Relaxed structures from a DFT study of the aqueous equilibrium [Cd(H2O)7]²⁺ + C2O4²⁻ ⇌ [Cd(C2O4)(H2O)4] + 3 H2O; ligand, in any protonation state: oxalate

They can include metastable forms and fragments. Learned potentials proposed many of the starting structures.

A dissolved species (2 C, 1 Cd, 8 H and 8 O atoms, singlet), relaxed in B3LYP-D4 in a continuum of water:
19
pbc="F F F"
Cd -0.302 0.136 0.021
O 0.47 -1.986 -0.232
C 1.733 -2.11 -0.352
O 2.334 -3.186 -0.506
C 2.592 -0.783 -0.299
O 1.956 0.312 -0.158
O 3.825 -0.886 -0.397
O -0.765 2.408 0.354
O -2.559 -0.5 0.038
O -0.718 0.586 -2.273
O -0.358 -0.036 2.39
H -0.751 2.899 -0.484
H -0.099 2.843 0.913
H -2.79 -0.966 0.857
H -3.162 0.261 0.002
H 0.085 0.46 -2.804
H -1.358 -0.05 -2.634
H 0.531 -0.185 2.752
H -0.664 0.784 2.812

A dissolved species (2 C, 1 Cd, 10 H and 9 O atoms, singlet), relaxed in B3LYP-D4 in a continuum of water:
22
pbc="F F F"
Cd 0.287 -0.363 -0.477
O -1.173 0.708 3.127
C -0.578 1.808 2.915
O -0.365 2.713 3.749
C -0.1 2.005 1.462
O 0.844 1.242 1.073
O -0.706 2.832 0.743
O -0.684 -1.843 -2.011
O -0.8 1.409 -1.574
O 1.627 -1.997 0.534
O 2.186 0.012 -1.804
O -1.361 -0.971 1.06
H -0.397 -1.669 -2.923
H -0.428 -2.764 -1.838
H -1.725 1.205 -1.784
H -0.831 2.091 -0.854
H 1.098 -2.71 0.93
H 2.223 -2.44 -0.091
H 2.428 -0.762 -2.339
H 2.036 0.726 -2.446
H -1.327 -0.352 1.852
H -2.255 -0.882 0.694

A dissolved species (2 C, 1 Cd, 6 H and 7 O atoms, singlet), relaxed in B3LYP-D4 in a continuum of water:
16
pbc="F F F"
Cd 0.209 0.226 0.022
O -0.095 -1.112 -1.743
C -1.172 -1.798 -1.74
O -1.509 -2.597 -2.626
C -2.14 -1.604 -0.506
O -3.189 -2.263 -0.478
O -1.773 -0.772 0.39
O -0.523 2.385 0.311
O 2.179 1.075 -0.837
O 1.249 -0.439 1.964
H 0.148 2.969 0.702
H -1.292 2.446 0.902
H 2.723 1.53 -0.173
H 2.754 0.381 -1.203
H 0.618 -0.678 2.663
H 1.813 0.251 2.352

A dissolved species (2 C, 1 Cd, 8 H and 8 O atoms, singlet), relaxed in B3LYP-D4 in a continuum of water:
19
pbc="F F F"
Cd -0.283 0.13 0.02
O 0.493 -1.973 -0.358
C 1.754 -2.086 -0.497
O 2.358 -3.151 -0.706
C 2.608 -0.759 -0.394
O 1.972 0.324 -0.182
O 3.84 -0.85 -0.525
O -0.819 2.37 0.451
O -2.535 -0.522 0.067
O -0.702 0.723 -2.243
O -0.272 -0.15 2.378
H -0.26 2.757 1.144
H -0.676 2.928 -0.331
H -3.133 0.238 0.159
H -2.722 -1.085 0.836
H -0.026 0.346 -2.83
H -1.541 0.349 -2.557
H 0.637 -0.179 2.72
H -0.693 0.589 2.848

A dissolved species (2 C, 1 Cd, 8 H and 8 O atoms, singlet), relaxed in B3LYP-D4 in a continuum of water:
19
pbc="F F F"
Cd -0.172 -0.23 0.061
O 0.207 1.784 1.044
C 1.146 2.483 0.542
O 1.505 3.599 0.953
C 1.908 1.873 -0.702
O 1.531 0.724 -1.104
O 2.821 2.544 -1.21
O 1.272 -1.443 1.508
O -1.9 -0.836 1.528
O -1.891 0.58 -1.362
O -0.297 -2.254 -1.115
H -2.05 -1.795 1.539
H 1.751 -0.832 2.092
H 0.573 -2.677 -1.206
H -1.533 1.211 -2.008
H -0.611 -2.127 -2.025
H -2.75 -0.453 1.254
H -2.293 -0.123 -1.897
H 0.781 -2.027 2.109

A dissolved species (2 C, 1 Cd, 8 H and 8 O atoms, singlet), relaxed in B3LYP-D4 in a continuum of water:
19
pbc="F F F"
Cd -0.104 -0.195 0.101
O 0.159 1.942 0.823
C 1.062 2.623 0.236
O 1.351 3.802 0.499
C 1.872 1.901 -0.915
O 1.567 0.689 -1.163
O 2.749 2.553 -1.504
O 1.315 -1.039 1.805
O -1.885 -0.792 1.497
O -1.824 0.404 -1.432
O 0.047 -2.327 -0.863
H -1.742 -1.643 1.943
H 1.162 -0.588 2.651
H -0.804 -2.794 -0.842
H -1.474 0.987 -2.126
H 0.284 -2.279 -1.804
H -2.718 -0.899 1.009
H -2.181 -0.363 -1.907
H 1.164 -1.98 1.99

A dissolved species (2 C, 1 Cd, 8 H and 8 O atoms, singlet), relaxed in B3LYP-D4 in a continuum of water:
19
pbc="F F F"
Cd 0.324 0.098 -0.076
O -3.616 -0.944 1.216
C -2.488 -0.796 0.717
O -1.664 0.124 1.029
C -2.029 -1.824 -0.394
O -0.879 -1.642 -0.909
O -2.812 -2.739 -0.697
O 2.305 -0.083 -1.3
O 1.193 1.902 1.155
O -0.323 1.592 -1.802
O 1.439 -1.316 1.48
H 2.152 -0.043 -2.258
H 2.748 -0.934 -1.149
H 1.466 2.635 0.579
H 0.516 2.283 1.739
H 0.146 2.442 -1.757
H -1.263 1.822 -1.714
H 0.794 -1.768 2.049
H 1.995 -0.807 2.092

A dissolved species (2 C, 1 Cd, 10 H and 9 O atoms, singlet), relaxed in B3LYP-D4 in a continuum of water:
22
pbc="F F F"
Cd 0.047 -0.056 -0.203
O 0.739 -0.406 1.994
C 0.362 0.424 2.878
O 0.647 0.369 4.088
C -0.54 1.618 2.379
O -0.803 1.646 1.136
O -0.934 2.447 3.219
O 0.768 -2.397 0.013
O -2.145 -0.974 -0.208
O 2.251 0.743 -0.568
O 0.165 -0.943 -2.445
O -0.624 1.767 -1.697
H 0.065 -3.028 -0.208
H 0.862 -2.454 0.979
H -2.421 -1.221 -1.105
H -2.796 -0.314 0.082
H 2.597 0.468 -1.433
H 2.865 0.361 0.081
H 0.45 -0.279 -3.092
H 0.824 -1.654 -2.506
H -1.329 1.498 -2.306
H -1.05 2.385 -1.079

A dissolved species (2 C, 1 Cd, 12 H and 10 O atoms, singlet), relaxed in B3LYP-D4 in a continuum of water:
25
pbc="F F F"
Cd -0.193 0.286 0.41
O -0.332 -1.053 -3.162
C -0.234 -1.933 -2.265
O 0.784 -2.635 -2.019
C -1.45 -2.13 -1.341
O -1.505 -1.397 -0.295
O -2.302 -2.984 -1.652
O 1.824 -1.208 0.117
O 1.095 2.033 1.283
O -1.726 1.858 -0.657
O 0.77 1.054 -1.703
O -1.889 0.826 2.057
O 0.399 -0.981 2.435
H 2.598 -0.708 -0.185
H 1.59 -1.805 -0.632
H 1.791 2.307 0.663
H 1.566 1.77 2.091
H -1.196 2.312 -1.332
H -2.039 2.563 -0.068
H 0.449 0.412 -2.376
H 1.733 0.938 -1.688
H -1.994 1.782 2.188
H -1.654 0.479 2.933
H 0.713 -0.423 3.163
H 1.203 -1.364 2.038

A dissolved species (2 C, 1 Cd, 10 H and 9 O atoms, singlet), relaxed in B3LYP-D4 in a continuum of water:
22
pbc="F F F"
Cd 0.217 -0.213 0.496
O 0.067 1.901 -2.691
C -1.022 1.691 -2.092
O -1.945 0.92 -2.471
C -1.223 2.403 -0.74
O -0.817 1.786 0.304
O -1.764 3.524 -0.734
O -1.147 -0.861 2.306
O 1.774 0.311 -1.195
O 1.651 0.775 2.083
O -1.353 -1.286 -0.9
O 1.417 -2.212 0.763
H -0.636 -1.222 3.049
H -1.763 -1.57 2.056
H 2.015 -0.474 -1.712
H 1.311 0.91 -1.83
H 1.952 0.149 2.762
H 1.201 1.482 2.574
H -1.685 -0.605 -1.533
H -0.931 -1.965 -1.449
H 1.844 -2.495 -0.062
H 0.839 -2.951 1.014

A dissolved species (2 C, 1 Cd, 8 H and 8 O atoms, singlet), relaxed in B3LYP-D4 in a continuum of water:
19
pbc="F F F"
Cd -0.321 0.113 0.037
O 0.467 -2 -0.24
C 1.73 -2.114 -0.365
O 2.339 -3.184 -0.525
C 2.579 -0.781 -0.312
O 1.937 0.308 -0.152
O 3.812 -0.872 -0.429
O -0.777 2.387 0.382
O -2.578 -0.509 0.106
O -0.785 0.55 -2.251
O -0.336 -0.076 2.407
H -1.009 2.828 -0.452
H 0.001 2.868 0.712
H -2.828 -0.84 0.984
H -3.17 0.244 -0.056
H 0.015 0.855 -2.71
H -1.04 -0.265 -2.715
H 0.554 -0.269 2.745
H -0.59 0.758 2.836

A dissolved species (2 C, 1 Cd, 8 H and 8 O atoms, singlet), relaxed in B3LYP-D4 in a continuum of water:
19
pbc="F F F"
Cd -0.308 0.118 0.038
O 0.476 -2.001 -0.213
C 1.739 -2.118 -0.334
O 2.346 -3.192 -0.481
C 2.59 -0.786 -0.293
O 1.95 0.305 -0.146
O 3.824 -0.881 -0.406
O -0.729 2.398 0.393
O -2.57 -0.487 0.079
O -0.76 0.552 -2.252
O -0.381 -0.081 2.405
H -0.92 2.851 -0.445
H 0.046 2.857 0.755
H -2.88 -0.649 0.985
H -3.146 0.216 -0.262
H 0.066 0.646 -2.755
H -1.217 -0.2 -2.663
H 0.493 -0.307 2.764
H -0.617 0.759 2.832

A dissolved species with 12 outer waters (2 C, 1 Cd, 34 H and 21 O atoms, singlet), relaxed in B3LYP-D4 in a continuum of water:
58
pbc="F F F"
Cd 0.158 -0.444 -0.337
O 1.141 -0.365 1.824
C 0.552 0.212 2.78
O 0.893 0.154 3.982
C -0.702 1.056 2.381
O -1.103 0.901 1.192
O -1.209 1.818 3.228
O 0.906 -2.724 -0.036
O -2.006 -1.48 -0.462
O 2.32 0.379 -0.827
O 0.387 -1.371 -2.654
O -0.471 1.413 -1.703
H 0.139 -3.212 0.351
H 1.608 -2.779 0.64
H -2.201 -1.679 -1.409
H -2.678 -0.809 -0.2
H 2.353 0.573 -1.784
H 3.049 -0.268 -0.646
H 0.881 -0.66 -3.136
H 0.985 -2.132 -2.601
H -1.384 1.279 -2.067
H -0.514 2.255 -1.179
O -0.539 3.739 -0.302
H -1.219 3.793 0.416
H -0.709 4.505 -0.869
O 2.785 -1.746 4.77
H 2.115 -1.075 4.492
H 2.295 -2.366 5.33
O 1.539 0.92 -3.469
H 0.784 1.327 -2.983
H 1.597 1.364 -4.347
O -2.242 -1.68 -3.176
H -2.518 -2.437 -3.714
H -1.253 -1.66 -3.191
O -0.236 1.105 6.31
H 0.121 0.806 5.441
H 0.336 0.68 6.966
O 4.331 -1.362 -0.185
H 4.41 -2.094 -0.815
H 3.96 -1.769 0.636
O -2.392 3.802 1.739
H -2.044 3.101 2.346
H -2.353 4.623 2.252
O -1.44 -3.717 0.982
H -1.813 -4.511 0.569
H -1.83 -2.957 0.487
O -3.012 0.96 -2.601
H -3.368 0.893 -1.689
H -2.886 0.032 -2.89
O -3.545 0.735 0.14
H -4.289 0.781 0.758
H -2.736 0.994 0.65
O 1.76 2.127 -5.95
H 1.951 3.076 -5.872
H 0.932 2.089 -6.455
O 2.953 -2.279 1.975
H 2.324 -1.508 1.985
H 3.129 -2.409 2.928

A dissolved species with 12 outer waters (2 C, 1 Cd, 32 H and 20 O atoms, singlet), relaxed in B3LYP-D4 in a continuum of water:
55
pbc="F F F"
Cd -0.038 0.869 1.135
O 0.419 -1.379 1.004
C 1.485 -1.713 0.394
O 1.803 -2.874 0.083
C 2.457 -0.541 0.007
O 2.156 0.615 0.408
O 3.463 -0.821 -0.686
O 0.314 3.141 1.361
O -2.32 1.036 1.694
O -0.724 0.927 -1.112
O 0.276 0.825 3.477
H 0.174 3.624 0.505
H -0.363 3.444 2
H -2.702 0.151 1.919
H -2.791 1.37 0.89
H -0.036 1.324 -1.704
H -0.936 0.025 -1.472
H -0.209 0.028 3.819
H -0.247 1.593 3.781
O -1.395 -1.524 -2.034
H -2.205 -1.492 -2.566
H -1.633 -2.042 -1.226
O -3.088 -1.481 2.376
H -4 -1.75 2.563
H -2.755 -2.08 1.66
O -1.78 -2.763 0.394
H -0.974 -2.256 0.677
H -1.437 -3.684 0.375
O -1.558 3.037 3.431
H -2.199 3.554 3.941
H -2.076 2.378 2.917
O 1.119 2.208 -2.629
H 2.051 1.848 -2.618
H 0.884 2.296 -3.565
O -0.034 -4.94 0.281
H 0.116 -5.417 1.111
H 0.65 -4.225 0.269
O 3.574 -2.603 -2.759
H 2.785 -3.165 -2.771
H 3.48 -2.052 -1.944
O 3.738 -0.668 -4.697
H 2.932 -0.673 -5.236
H 3.63 -1.425 -4.067
O 0.17 4.298 -1.075
H -0.731 4.445 -1.4
H 0.539 3.593 -1.659
O 3.618 1.198 -2.631
H 3.669 0.619 -3.428
H 3.661 0.56 -1.883
O -1.062 -1.4 4.251
H -1.846 -1.466 3.655
H -1.426 -1.371 5.149
O -3.176 2.039 -0.694
H -3.144 3.007 -0.675
H -2.278 1.755 -0.995

A dissolved species with 12 outer waters (2 C, 24 H and 16 O atoms, charge -2, singlet), relaxed in B3LYP-D4 in a continuum of water:
42
pbc="F F F"
O 0.062 1.395 1.239
C 0.218 0.146 1.205
O -0.32 -0.691 1.981
C 1.139 -0.413 0.105
O 2.381 -0.36 0.31
O 0.58 -0.877 -0.924
O -1.848 0.037 -4.013
H -1.819 -0.756 -4.569
H -2.027 -0.296 -3.094
O -2.851 1.968 -0.767
H -2.852 2.053 0.216
H -1.968 2.323 -1.02
O 3.247 -1.265 2.833
H 2.96 -0.794 2.022
H 3.107 -2.206 2.589
O 3.694 -2.581 -0.602
H 3.288 -2.875 -1.431
H 3.238 -1.73 -0.385
O -0.173 2.722 -1.19
H 0.032 2.266 -0.34
H 0.146 2.11 -1.898
O -2.829 -0.396 3.035
H -1.898 -0.512 2.721
H -2.776 -0.454 4.001
O -2.151 -0.65 -1.38
H -1.194 -0.722 -1.148
H -2.421 0.253 -1.088
O 0.657 0.89 -3.105
H 0.778 0.195 -2.423
H -0.185 0.63 -3.545
O -0.019 -3.367 1.634
H -0.13 -2.386 1.732
H -0.388 -3.572 0.762
O -2.484 2.187 1.993
H -2.793 1.361 2.425
H -1.533 1.989 1.82
O 2.72 -3.828 1.723
H 3.063 -3.496 0.863
H 1.743 -3.703 1.665
O 0.921 5.234 -1.336
H 0.521 4.332 -1.282
H 0.163 5.838 -1.333

A dissolved species (2 C, 1 Cd, 8 H and 8 O atoms, singlet), relaxed in B3LYP-D4 in a continuum of water:
19
pbc="F F F"
Cd -0.001 -0.008 -0.27
O 1.151 0.662 3.791
C 0.642 0.544 2.664
O 1.22 0.04 1.647
C -0.84 1.058 2.465
O -1.343 0.937 1.301
O -1.424 1.545 3.448
O 1.712 -0.982 -1.545
O -0.931 -2.169 0.085
O 0.838 2.079 -1.027
O -1.501 0.08 -2.064
H 1.36 -1.537 -2.26
H -1.095 0.41 -2.882
H 0.785 2.187 -1.991
H -0.839 -2.429 1.017
H -1.854 -0.796 -2.291
H 0.309 2.809 -0.665
H 2.261 -1.58 -1.011
H -0.45 -2.85 -0.412

A dissolved species (2 C, 1 Cd, 10 H and 9 O atoms, singlet), relaxed in B3LYP-D4 in a continuum of water:
22
pbc="F F F"
Cd 0.452 0.493 -0.07
O -0.201 -1.6 -0.761
C -1.074 -2.178 -0.035
O -0.902 -2.552 1.148
C -2.478 -2.329 -0.655
O -2.88 -3.469 -0.971
O -3.115 -1.239 -0.778
O 0.481 -0.413 2.108
O -1.829 0.977 -0.03
O 2.715 -0.004 -0.448
O 0.993 2.583 0.828
O 0.438 1.386 -2.235
H 1.317 1.67 -2.534
H 1.64 3.061 0.283
H 1.393 -0.587 2.391
H -2.351 0.161 -0.299
H 3.296 0.406 0.213
H 2.879 -0.958 -0.369
H -0.12 2.179 -2.295
H -2.137 1.203 0.862
H 1.404 2.514 1.706
H 0.08 -1.303 1.937

A dissolved species (2 C, 1 Cd, 6 H and 7 O atoms, singlet), relaxed in B3LYP-D4 in a continuum of water:
16
pbc="F F F"
Cd 0.203 -0.168 -0.013
O -1.181 1.109 -1.23
C -2.34 1.298 -0.726
O -3.241 1.97 -1.248
C -2.632 0.615 0.669
O -1.692 -0.081 1.179
O -3.746 0.792 1.183
O 1.844 1.166 0.888
O 1.288 -0.926 -1.907
O 0.835 -2.151 0.987
H 1.798 -2.277 1.02
H 1.224 -0.296 -2.643
H 2.432 0.683 1.492
H 2.241 -1.059 -1.768
H 0.538 -2.211 1.91
H 2.428 1.537 0.206

A dissolved species (2 C, 1 Cd, 8 H and 8 O atoms, singlet), relaxed in B3LYP-D4 in a continuum of water:
19
pbc="F F F"
Cd -0.016 0.017 -0.233
O 1.04 0.65 3.859
C 0.556 0.536 2.721
O 1.188 0.132 1.692
C -0.965 0.922 2.523
O -1.447 0.791 1.351
O -1.596 1.326 3.513
O 1.84 -0.665 -1.497
O -0.652 -2.252 0.115
O 0.486 2.202 -1.009
O -1.518 -0.108 -2.022
H 1.578 -1.121 -2.314
H -1.682 -1.019 -2.315
H -0.311 2.75 -1.09
H -0.324 -2.569 0.972
H -1.196 0.359 -2.811
H 0.884 2.205 -1.895
H 2.393 -1.306 -1.021
H -0.256 -2.85 -0.54

A dissolved species (2 C, 1 Cd, 8 H and 8 O atoms, singlet), relaxed in B3LYP-D4 in a continuum of water:
19
pbc="F F F"
Cd -0.093 0.13 -0.255
O 1.661 -2.31 2.785
C 1.201 -1.448 2.018
O 0.637 -1.686 0.901
C 1.32 0.068 2.452
O 0.845 0.937 1.651
O 1.866 0.321 3.539
O 1.88 0.344 -1.559
O -2.298 -0.001 0.619
O -0.634 2.24 -1.125
O -0.981 -0.989 -2.116
H -0.974 2.18 -2.033
H -1.801 -1.458 -1.892
H 2.513 -0.361 -1.345
H -2.28 0.042 1.589
H -0.379 -1.676 -2.446
H -2.846 0.753 0.346
H 1.709 0.246 -2.51
H -1.344 2.669 -0.62

A dissolved species (2 C, 1 Cd, 8 H and 8 O atoms, singlet), relaxed in B3LYP-D4 in a continuum of water:
19
pbc="F F F"
Cd -0.163 0.11 -0.132
O 1.858 -2.344 2.725
C 1.327 -1.479 2.009
O 0.657 -1.714 0.951
C 1.49 0.035 2.434
O 0.939 0.908 1.686
O 2.139 0.284 3.463
O 1.734 0.356 -1.547
O -2.26 0.114 0.974
O -0.805 2.155 -1.071
O -1.232 -1.199 -1.762
H -1.757 2.2 -1.256
H -0.678 -1.946 -2.042
H 2.412 -0.299 -1.317
H -2.392 0.917 1.506
H -1.413 -0.701 -2.576
H -3.009 0.096 0.356
H 1.523 0.18 -2.479
H -0.371 2.326 -1.923

A dissolved species (2 C, 1 Cd, 8 H and 8 O atoms, singlet), relaxed in B3LYP-D4 in a continuum of water:
19
pbc="F F F"
Cd -0.175 0.119 -0.127
O 2.022 -2.453 2.486
C 1.416 -1.565 1.863
O 0.782 -1.737 0.772
C 1.426 -0.102 2.464
O 0.824 0.801 1.797
O 2.015 0.079 3.543
O 1.727 0.608 -1.472
O -2.264 -0.062 0.977
O -0.947 2.173 -0.935
O -1.147 -1.128 -1.862
H -0.48 2.465 -1.735
H -0.571 -1.859 -2.141
H 2.439 -0.028 -1.291
H -3.02 -0.065 0.368
H -1.285 -0.598 -2.665
H -2.417 0.697 1.564
H 1.541 0.51 -2.42
H -1.886 2.146 -1.185

A dissolved species (2 C, 1 Cd, 8 H and 8 O atoms, singlet), relaxed in B3LYP-D4 in a continuum of water:
19
pbc="F F F"
Cd 0.171 -0.107 -0.195
O -1.958 1.387 3.195
C -1.225 1.115 2.229
O -1.35 0.092 1.48
C -0.044 2.111 1.893
O 0.7 1.812 0.903
O 0.089 3.117 2.609
O -1.132 1.031 -1.828
O 1.593 -1.516 1.078
O -0.653 -2.076 -1.174
O 1.968 0.01 -1.69
H 1.808 -0.51 -2.495
H 2.226 -2.004 0.526
H -2.038 1.178 -1.512
H -0.525 -2.845 -0.593
H 1.094 -2.2 1.553
H 2.122 0.916 -2.005
H -1.612 -2.032 -1.325
H -1.233 0.521 -2.649

A dissolved species (2 C, 1 Cd, 10 H and 9 O atoms, singlet), relaxed in B3LYP-D4 in a continuum of water:
22
pbc="F F F"
Cd 0.198 0.138 0.012
O -1.418 -0.917 1.314
C -2.47 -1.338 0.741
O -3.412 -1.928 1.302
C -2.572 -1.083 -0.813
O -1.586 -0.493 -1.353
O -3.596 -1.47 -1.405
O 0.875 0.401 -2.342
O 1.403 -1.904 -0.051
O -0.777 2.299 0.087
O 0.79 0.473 2.371
O 2.332 1.247 0.025
H -0.139 2.997 -0.133
H 1.65 0.089 2.605
H 1.094 -2.505 0.647
H 2.449 1.785 -0.775
H 1.644 -0.142 -2.579
H 2.347 -1.771 0.133
H 0.119 -0.031 -2.774
H 2.413 1.872 0.764
H 0.133 -0.096 2.807
H -1.476 2.378 -0.582

A dissolved species (2 C, 1 Cd, 6 H and 7 O atoms, singlet), relaxed in B3LYP-D4 in a continuum of water:
16
pbc="F F F"
Cd -0.02 0.298 0.012
O -0.849 -1.047 -1.569
C -0.847 -2.295 -1.294
O -1.262 -3.189 -2.045
C -0.268 -2.714 0.115
O 0.155 -1.774 0.868
O -0.257 -3.919 0.406
O 2.185 0.883 0.328
O -0.418 2.184 -1.263
O -1.191 1.258 1.742
H 2.309 1.83 0.511
H 2.591 0.422 1.081
H 0.207 2.906 -1.08
H -0.336 2.011 -2.216
H -0.919 0.923 2.613
H -1.081 2.222 1.792

A dissolved species (2 C, 1 Cd, 12 H and 10 O atoms, singlet), relaxed in B3LYP-D4 in a continuum of water:
25
pbc="F F F"
Cd 0.029 -0.491 0.368
O 0.689 2.775 -1.674
C -0.142 2.679 -0.736
O -1.39 2.502 -0.863
C 0.42 2.688 0.699
O 0.601 1.544 1.237
O 0.67 3.782 1.24
O -1.227 -0.223 -1.696
O -0.653 -1.49 2.42
O -2.191 0.53 0.949
O 2.12 -1.242 1.331
O -0.027 -2.713 -0.444
O 1.787 0.133 -1.265
H -1.585 -1.271 2.581
H -2.924 0.032 0.556
H 1.736 -0.414 -2.064
H 2.791 -1.139 0.637
H -1.446 0.732 -1.7
H 0.872 -3.049 -0.597
H 2.134 -2.185 1.558
H -0.621 -2.46 2.395
H -2.114 1.344 0.399
H 1.572 1.042 -1.565
H -0.463 -2.758 -1.31
H -0.638 -0.348 -2.457

A dissolved species with 12 outer waters (2 C, 1 Cd, 32 H and 20 O atoms, singlet), relaxed in B3LYP-D4 in a continuum of water:
55
pbc="F F F"
Cd -0.251 -0.364 -0.201
O 0.626 0.94 3.832
C 0.247 0.746 2.663
O 0.851 0.035 1.8
C -1.09 1.43 2.203
O -1.587 1.029 1.107
O -1.571 2.312 2.94
O 1.741 -1.057 -1.221
O -0.607 -2.586 0.523
O 0.181 1.54 -1.545
O -2.132 -0.976 -1.39
H 2.325 -0.258 -1.219
H -2.385 -0.338 -2.106
H 0.125 1.275 -2.498
H 0.151 -2.859 1.085
H -1.918 -1.839 -1.81
H -0.592 2.139 -1.398
H 2.245 -1.789 -0.768
H -0.599 -3.123 -0.297
O 3.084 -3.013 0.027
H 2.593 -2.957 0.89
H 2.861 -3.883 -0.337
O -2.742 0.986 -3.167
H -2.636 1.674 -2.471
H -1.878 0.965 -3.63
O -3.684 3.886 2.277
H -3.782 4.467 3.047
H -2.927 3.284 2.503
O 0.767 -1.862 -3.595
H 1.439 -2.256 -4.172
H 1.245 -1.584 -2.769
O -0.993 -3.387 -2.138
H -1.378 -4.152 -2.59
H -0.348 -2.987 -2.771
O 2.788 -0.261 4.951
H 2.026 0.176 4.487
H 3.564 -0.05 4.41
O -2.224 2.674 -1.008
H -2.515 3.583 -0.755
H -2.195 2.159 -0.171
O 2.279 -2.943 4.835
H 3.108 -3.424 4.973
H 2.516 -1.984 4.936
O -3.05 5.117 -0.07
H -3.871 5.437 -0.474
H -3.322 4.746 0.809
O 1.572 -2.592 2.207
H 1.43 -1.617 2.198
H 1.822 -2.817 3.136
O -0.124 0.671 -4.114
H 0.352 1.095 -4.843
H 0.207 -0.261 -4.069
O 2.893 1.413 -1.108
H 1.968 1.713 -1.26
H 3.392 1.729 -1.876

A dissolved species with 12 outer waters (2 C, 1 Cd, 34 H and 21 O atoms, singlet), relaxed in B3LYP-D4 in a continuum of water:
58
pbc="F F F"
Cd 0.394 -0.002 -0.543
O -0.567 -0.514 1.51
C -1.703 -1.074 1.456
O -2.266 -1.652 2.41
C -2.428 -1.026 0.073
O -1.671 -1.014 -0.945
O -3.672 -0.985 0.058
O 0.832 0.047 -2.825
O 1.697 -1.929 -0.267
O -0.811 2.01 -0.249
O 1.429 -0.733 3.314
O 2.256 1.359 -0.04
H -0.325 2.454 0.48
H 2.223 -0.762 2.736
H 1.189 -2.654 0.195
H 2.416 1.835 -0.889
H 1.368 -0.766 -3.016
H 2.429 -1.664 0.339
H -0.06 -0.083 -3.258
H 1.898 2.037 0.59
H 0.673 -0.652 2.68
H -0.712 2.612 -1.026
O -0.409 3.553 -2.475
H -0.406 4.514 -2.355
H 0.534 3.29 -2.607
O 1.16 1.866 4.117
H 1.321 0.912 3.9
H 1.942 2.151 4.614
O -1.687 -0.345 -3.621
H -1.882 -0.663 -2.711
H -2.068 0.568 -3.636
O -4.425 1.339 -1.37
H -4.558 1.968 -0.645
H -4.188 0.495 -0.925
O 3.469 -0.657 1.373
H 4.435 -0.718 1.426
H 3.265 0.164 0.869
O -0.15 -3.128 3.548
H -0.953 -2.61 3.319
H 0.54 -2.441 3.643
O -4 -3.78 2.024
H -3.409 -3 2.134
H -3.668 -4.428 2.662
O 2.096 2.424 -2.597
H 2.782 2.64 -3.246
H 1.717 1.552 -2.871
O 0.953 3.002 1.671
H 1.031 2.639 2.594
H 1.168 3.945 1.733
O -2.718 2.189 -3.401
H -3.276 1.968 -2.619
H -1.949 2.688 -3.056
O 0.274 -3.858 0.927
H 0.693 -4.732 0.892
H 0.151 -3.666 1.892
O 2.25 -2.252 -2.927
H 2.179 -2.263 -1.942
H 3.198 -2.173 -3.116
